Relaxed crystal structures

Ba2P (P-3m1), relaxed in r2SCAN+rVV10:
{"group": "P-3m1", "cell": {"a": 4.62, "c": 8.136}, "sites": [["P", "1a", 0, 0, 0], ["Ba", "2d", "1/3", "2/3", 0.2103]]}

CsZr2P3 (P-3m1), relaxed in r2SCAN+rVV10:
{"group": "P-3m1", "cell": {"a": 3.817, "c": 11.319}, "sites": [["P", "1a", 0, 0, 0], ["Zr", "2d", "1/3", "2/3", 0.1415], ["P", "2d", "2/3", "1/3", 0.2633], ["Cs", "1b", 0, 0, 0.5]]}

Cs2Pd3P2 (P-3m1), relaxed in r2SCAN+rVV10:
{"group": "P-3m1", "cell": {"a": 5.581, "c": 8.677}, "sites": [["Pd", "3e", 0.5, 0, 0], ["P", "2d", "1/3", "2/3", 0.1901], ["Cs", "2d", "2/3", "1/3", 0.3541]]}

K2ThP2 (P-3m1), relaxed in r2SCAN+rVV10:
{"group": "P-3m1", "cell": {"a": 4.477, "c": 8.468}, "sites": [["Th", "1a", 0, 0, 0], ["K", "2d", "1/3", "2/3", 0.3746], ["P", "2d", "1/3", "2/3", 0.8259]]}

Na2Th4P5 (P-3m1), relaxed in r2SCAN+rVV10:
{"group": "P-3m1", "cell": {"a": 4.215, "c": 17.573}, "sites": [["P", "1a", 0, 0, 0], ["Th", "2d", "1/3", "2/3", 0.0937], ["P", "2d", "2/3", "1/3", 0.1893], ["Th", "2c", 0, 0, 0.2845], ["P", "2d", "1/3", "2/3", 0.3748], ["Na", "2d", "2/3", "1/3", 0.4492]]}

KNaThP2 (P-3m1), relaxed in r2SCAN+rVV10:
{"group": "P-3m1", "cell": {"a": 4.417, "c": 16.355}, "sites": [["Th", "1a", 0, 0, 0], ["P", "2d", "1/3", "2/3", 0.0919], ["K", "2d", "2/3", "1/3", 0.1964], ["Na", "2d", "1/3", "2/3", 0.3317], ["P", "2d", "2/3", "1/3", 0.4088], ["Th", "1b", 0, 0, 0.5]]}

KNa3Th2P4 (P-3m1), relaxed in r2SCAN+rVV10:
{"group": "P-3m1", "cell": {"a": 8.786, "c": 7.826}, "sites": [["Th", "1a", 0, 0, 0], ["Th", "3e", 0.5, 0, 0], ["K", "2d", "2/3", "1/3", 0.4082], ["Na", "6i", 0.1619, 0.8381, 0.3562], ["P", "2d", "2/3", "1/3", 0.812], ["P", "6i", 0.1654, 0.8346, 0.8061]]}

KNa3Th2P4 (P-3m1), relaxed in r2SCAN:
{"group": "P-3m1", "cell": {"a": 8.803, "c": 7.947}, "sites": [["Th", "1a", 0, 0, 0], ["Th", "3e", 0.5, 0, 0], ["K", "2d", "2/3", "1/3", 0.4073], ["Na", "6i", 0.1616, 0.8384, 0.3499], ["P", "2d", "2/3", "1/3", 0.8122], ["P", "6i", 0.1657, 0.8343, 0.8094]]}

RbNa3Th2P4 (P-3m1), relaxed in r2SCAN+rVV10:
{"group": "P-3m1", "cell": {"a": 8.75, "c": 8.499}, "sites": [["Th", "1a", 0, 0, 0], ["Th", "3e", 0.5, 0, 0], ["Rb", "2d", "2/3", "1/3", 0.4136], ["Na", "6i", 0.1609, 0.8391, 0.3237], ["P", "2d", "2/3", "1/3", 0.8194], ["P", "6i", 0.1665, 0.8335, 0.8227]]}

KNa3Th2P4 (P-3m1), relaxed in r2SCAN+rVV10:
{"group": "P-3m1", "cell": {"a": 4.396, "c": 30.591}, "sites": [["Na", "2d", "2/3", "1/3", 0.0288], ["P", "2d", "1/3", "2/3", 0.0703], ["Th", "2c", 0, 0, 0.1194], ["P", "2d", "2/3", "1/3", 0.1686], ["Na", "2d", "1/3", "2/3", 0.2101], ["Na", "2d", "2/3", "1/3", 0.2676], ["P", "2d", "1/3", "2/3", 0.3092], ["Th", "2c", 0, 0, 0.3581], ["P", "2d", "2/3", "1/3", 0.4078], ["K", "2d", "1/3", "2/3", 0.4641]]}

KNa3Th2P4 (P-3m1), relaxed in r2SCAN+rVV10:
{"group": "P-3m1", "cell": {"a": 4.415, "c": 15.018}, "sites": [["K", "1a", 0, 0, 0], ["P", "2d", "1/3", "2/3", 0.163], ["Th", "2c", 0, 0, 0.2486], ["P", "2d", "2/3", "1/3", 0.3673], ["Na", "2d", "1/3", "2/3", 0.4205], ["Na", "1b", 0, 0, 0.5]]}
